Relaxed surfaces of TaC6Hf8Ga2Bi2Tl (R-3m)

Miller indices refer to the conventional cell with roughly a = 3.3 Å, c = 105.1 Å. A slab's termination, or an adsorbate's site, needn't be the most stable one. Unless it was free, the lattice is the bulk crystal's, which may come from another functional.

A (0001) slab (2 Bi, 6 C, 2 Ga, 8 Hf, 1 Ta and 1 Tl atoms), relaxed in r2SCAN+rVV10 with the first 15 atoms held:
20
Lattice="3.3021 0 0 -1.6511 2.8597 0 0 0 47.1233" pbc="T T F"
Hf 0 1.906 13.283
C 0 0 14.427
Hf 1.651 0.953 15.817
C 0 1.906 17.184
Hf 0 0 18.354
Ga 1.651 0.953 20.555
Hf 0 0 22.756
C 0 1.906 23.925
Ta 1.651 0.953 25.198
C 0 0 26.47
Hf 0 1.906 27.639
Ga 1.651 0.953 29.84
Hf 0 1.906 32.041
C 0 0 33.212
Hf 1.651 0.953 34.579
Tl 0 0 7.504
Bi 1.651 0.953 10.763
C 0 1.906 35.968
Hf 0 0 37.118
Bi 1.651 0.953 39.637

A (01-12) slab (8 Bi, 24 C, 8 Ga, 32 Hf, 4 Ta and 4 Tl atoms), relaxed in r2SCAN+rVV10 with the first 44 atoms held:
80
Lattice="3.3021 0 0 0 35.4466 0 0 0 29.7773" pbc="T T F"
Hf 1.651 22.985 11.868
C 0 7.49 11.988
C 1.651 26.88 12.078
Hf 0 11.385 12.198
C 1.651 33.612 12.441
Hf 1.651 1.874 12.64
Bi 0 20.427 12.685
Hf 1.651 6.269 12.877
Hf 0 25.464 12.956
C 1.651 10.192 13.088
Ga 0 30.196 13.211
Tl 1.651 17.108 13.461
Ta 0 34.831 13.461
Ga 0 4.021 13.711
C 1.651 24.025 13.833
Hf 0 8.752 13.965
Hf 1.651 27.947 14.045
Bi 0 13.79 14.237
Hf 1.651 32.342 14.281
C 1.651 0.604 14.481
Hf 0 22.831 14.724
C 1.651 7.336 14.844
C 0 26.726 14.934
Hf 1.651 11.231 15.054
C 0 33.458 15.296
Hf 0 1.72 15.496
Bi 1.651 20.273 15.541
Hf 0 6.116 15.733
Hf 1.651 25.31 15.812
C 0 10.038 15.944
Ga 1.651 30.042 16.067
Tl 0 16.954 16.316
Ta 1.651 34.678 16.316
Ga 1.651 3.867 16.566
C 0 23.871 16.689
Hf 1.651 8.598 16.821
Hf 0 27.793 16.9
Bi 1.651 13.636 17.092
Hf 0 32.188 17.137
C 0 0.45 17.337
Hf 1.651 22.677 17.579
C 0 7.182 17.699
C 1.651 26.573 17.789
Hf 0 11.078 17.909
Bi 0 13.197 7.573
Ga 0 30.521 7.989
Hf 1.651 28.191 8.459
Hf 1.651 32.744 8.765
C 0 26.979 9.223
Hf 1.651 11.361 9.353
C 0 33.899 9.659
C 0 10.236 10.238
Hf 1.651 25.624 10.234
Ga 1.651 30.34 10.328
Tl 0 17.156 10.599
Ta 1.651 34.932 10.818
Bi 1.651 13.856 11.021
C 0 24.172 10.971
Hf 1.651 8.899 11.248
Hf 0 28.145 11.208
Hf 0 32.41 11.456
C 0 0.795 11.631
C 1.651 33.268 18.146
Hf 1.651 1.653 18.321
Hf 0 25.163 18.529
Hf 1.651 5.917 18.57
C 1.651 9.89 18.806
Bi 0 20.206 18.756
Ta 0 34.577 18.959
Tl 1.651 16.906 19.178
Ga 0 3.722 19.449
Hf 0 8.438 19.543
C 1.651 23.827 19.539
C 1.651 0.163 20.119
Hf 0 22.701 20.425
C 1.651 7.084 20.555
Hf 0 1.318 21.012
Hf 0 5.871 21.319
Ga 1.651 3.541 21.788
Bi 1.651 20.866 22.204

A (01-18) slab (8 Bi, 24 C, 8 Ga, 32 Hf, 4 Ta and 4 Tl atoms), relaxed in r2SCAN+rVV10 with the first 48 atoms held:
80
Lattice="3.3021 0 0 0 36.2075 0 0 0 30.9334" pbc="T T F"
Hf 1.651 6.629 11.919
Hf 0 21.014 12.093
C 0 31.83 12.473
C 0 5.309 12.61
C 1.651 19.454 12.732
C 1.651 29.142 12.869
Ga 0 25.646 13.091
Hf 1.651 3.75 13.249
Hf 0 18.135 13.423
Hf 1.651 23.294 13.559
Hf 1.651 32.772 13.651
Bi 1.651 15.48 13.826
C 0 2.213 13.893
Tl 0 12.081 14.069
Ta 0 30.184 14.069
C 0 21.949 14.245
Bi 1.651 8.681 14.312
Hf 1.651 27.597 14.487
Hf 1.651 0.868 14.578
Hf 0 6.026 14.715
Hf 1.651 20.412 14.889
Ga 0 34.723 15.047
C 1.651 31.227 15.269
C 1.651 4.707 15.406
C 0 18.852 15.528
C 0 28.539 15.665
Ga 1.651 25.044 15.887
Hf 0 3.148 16.045
Hf 1.651 17.533 16.219
Hf 0 22.692 16.355
Hf 0 32.17 16.447
Bi 0 14.878 16.622
C 1.651 1.61 16.689
Tl 1.651 11.478 16.864
Ta 1.651 29.582 16.864
C 1.651 21.346 17.04
Bi 0 8.079 17.107
Hf 0 26.995 17.282
Hf 0 0.265 17.374
Hf 1.651 5.424 17.51
Hf 0 19.809 17.684
Ga 1.651 34.121 17.842
C 0 30.625 18.064
C 0 4.105 18.201
C 1.651 18.25 18.323
C 1.651 27.937 18.46
Hf 1.651 2.545 18.84
Hf 0 16.931 19.014
Ga 0 26.806 7.97
Hf 1.651 24.442 8.076
C 0 23.132 8.645
Hf 1.651 28.861 9.095
Hf 1.651 21.629 9.427
Bi 0 7.969 9.688
C 0 20.101 9.92
C 0 29.854 10.161
Ga 1.651 26.247 10.264
Hf 1.651 18.781 10.606
Bi 0 16.168 10.792
Hf 0 23.941 10.797
Tl 1.651 10.358 11.292
C 1.651 22.547 11.451
Ta 1.651 30.691 11.47
Hf 0 28.105 11.707
Hf 1.651 31.662 19.226
C 0 1.012 19.483
Ta 0 29.076 19.463
Tl 0 13.201 19.642
Bi 1.651 7.391 20.142
Hf 1.651 35.826 20.137
Hf 0 4.779 20.327
Ga 0 33.52 20.669
C 1.651 29.913 20.773
C 1.651 3.458 21.013
Bi 1.651 15.591 21.245
Hf 0 1.93 21.506
Hf 0 30.905 21.838
C 1.651 0.427 22.288
Hf 0 35.325 22.857
Ga 1.651 32.961 22.963

A (01-15) slab (8 Bi, 24 C, 8 Ga, 32 Hf, 4 Ta and 4 Tl atoms), relaxed in r2SCAN+rVV10 with the first 49 atoms held:
80
Lattice="3.3021 0 0 1.6511 35.7148 0 0 0 30.4098" pbc="T T F"
C 1.651 25.228 11.774
Bi 3.302 18.747 11.863
C 3.302 34.559 12.068
Hf 3.302 7.007 12.206
Tl 1.651 15.377 12.371
Hf 3.302 23.746 12.536
C 1.651 31.91 12.673
Bi 3.302 12.007 12.879
C 1.651 5.525 12.968
Ga 3.302 28.442 13.168
Hf 1.651 35.59 13.169
C 1.651 22.241 13.295
Hf 1.651 9.391 13.488
Hf 3.302 4.238 13.756
Hf 1.651 26.134 13.819
Ta 3.302 33.043 13.788
Hf 3.302 20.98 14.087
C 3.302 8.13 14.281
Ga 1.651 1.93 14.407
Hf 1.651 30.497 14.407
C 3.302 24.847 14.608
Bi 1.651 18.365 14.697
C 1.651 34.177 14.902
Hf 1.651 6.626 15.04
Tl 3.302 14.995 15.205
Hf 1.651 23.365 15.37
C 3.302 31.528 15.507
Bi 1.651 11.625 15.713
C 3.302 5.144 15.802
Ga 1.651 28.061 16.002
Hf 3.302 35.209 16.003
C 3.302 21.86 16.129
Hf 3.302 9.01 16.323
Hf 1.651 3.856 16.59
Ta 1.651 32.662 16.622
Hf 3.302 25.752 16.653
Hf 1.651 20.599 16.921
C 1.651 7.749 17.115
Ga 3.302 1.548 17.242
Hf 3.302 30.115 17.241
C 1.651 24.465 17.442
Bi 3.302 17.983 17.531
C 3.302 33.795 17.736
Hf 3.302 6.244 17.874
Tl 1.651 14.614 18.039
Hf 3.302 22.983 18.204
C 1.651 31.146 18.342
Bi 3.302 11.244 18.547
C 1.651 4.762 18.636
Ga 3.302 29.184 7.974
Hf 1.651 26.828 8.268
Bi 1.651 10.919 8.385
C 3.302 25.563 8.935
Hf 1.651 31.328 8.933
Tl 3.302 13.417 9.763
Hf 1.651 24.13 9.834
C 3.302 32.404 9.917
Ga 1.651 28.814 10.304
C 3.302 22.628 10.45
Hf 3.302 9.755 10.731
Hf 3.302 26.557 11.011
Hf 1.651 21.378 11.246
Ta 1.651 33.343 11.156
C 1.651 8.467 11.412
Hf 3.302 30.783 11.596
Hf 1.651 34.922 18.813
C 1.651 21.531 19.005
Hf 1.651 8.615 19.165
Ta 3.302 32.362 19.253
Hf 3.302 3.433 19.399
Hf 3.302 20.23 19.668
C 3.302 7.366 19.959
Ga 1.651 1.177 20.105
C 1.651 33.301 20.494
Hf 1.651 5.859 20.575
Bi 1.651 18.125 21.11
C 3.302 4.43 21.476
Hf 3.302 34.377 21.476
Hf 1.651 3.161 22.142
Ga 3.302 0.808 22.436

A (10-11) slab (8 Bi, 24 C, 8 Ga, 32 Hf, 4 Ta and 4 Tl atoms), relaxed in r2SCAN+rVV10 with the first 45 atoms held:
80
Lattice="3.3021 0 0 -1.6511 35.4081 0 0 0 30.0701" pbc="T T F"
Hf 1.651 28.67 11.884
C 1.651 24.744 11.99
Tl 1.651 17.82 12.176
C 1.651 10.895 12.363
Hf 1.651 6.969 12.469
Hf 1.651 2.569 12.587
C 0 34.265 12.687
C 0 27.525 12.869
Hf 0 23.626 12.974
Bi 0 14.574 13.217
Hf 0 9.532 13.353
Ga 0 4.795 13.481
Ta 0 0.154 13.606
Ga 1.651 30.921 13.731
Hf 1.651 26.184 13.858
Bi 1.651 21.142 13.994
Hf 1.651 12.09 14.238
C 1.651 8.191 14.343
C 1.651 1.451 14.524
Hf 0 33.147 14.624
Hf 0 28.747 14.743
C 0 24.821 14.849
Tl 0 17.897 15.035
C 0 10.972 15.222
Hf 0 7.046 15.327
Hf 0 2.646 15.446
C 1.651 34.342 15.546
C 1.651 27.602 15.727
Hf 1.651 23.703 15.832
Bi 1.651 14.651 16.076
Hf 1.651 9.609 16.212
Ga 1.651 4.872 16.339
Ta 1.651 0.231 16.464
Ga 0 30.998 16.589
Hf 0 26.261 16.717
Bi 0 21.219 16.853
Hf 0 12.167 17.097
C 0 8.268 17.202
C 0 1.528 17.383
Hf 1.651 33.224 17.483
Hf 1.651 28.824 17.602
C 1.651 24.898 17.707
Tl 1.651 17.974 17.894
C 1.651 11.049 18.08
Hf 1.651 7.123 18.186
Bi 0 13.421 6.603
Hf 1.651 11.742 8.534
Ga 1.651 30.814 8.506
Hf 0 28.525 9.148
Hf 0 33.092 9.1
Tl 0 17.35 9.24
C 0 10.699 9.516
C 1.651 34.321 9.892
Bi 1.651 14.356 10.01
C 1.651 27.372 10
Hf 1.651 9.454 10.636
Ga 0 30.815 10.856
Ta 1.651 0.039 10.962
Hf 0 26.11 11.13
Hf 0 12.025 11.369
C 0 8.084 11.484
C 0 1.41 11.668
Hf 1.651 32.984 11.805
Hf 1.651 2.809 18.266
C 0 34.383 18.402
C 0 27.708 18.583
Hf 0 23.763 18.705
Hf 0 9.683 18.942
Ta 0 0.346 19.108
Ga 0 4.978 19.215
Hf 1.651 26.337 19.433
C 1.651 8.421 20.07
Bi 1.651 21.388 20.074
C 1.651 1.473 20.178
C 0 25.09 20.54
Hf 0 7.268 20.923
Hf 0 2.701 20.97
Hf 1.651 24.032 21.513
Ga 1.651 4.979 21.565
Bi 0 22.436 23.506
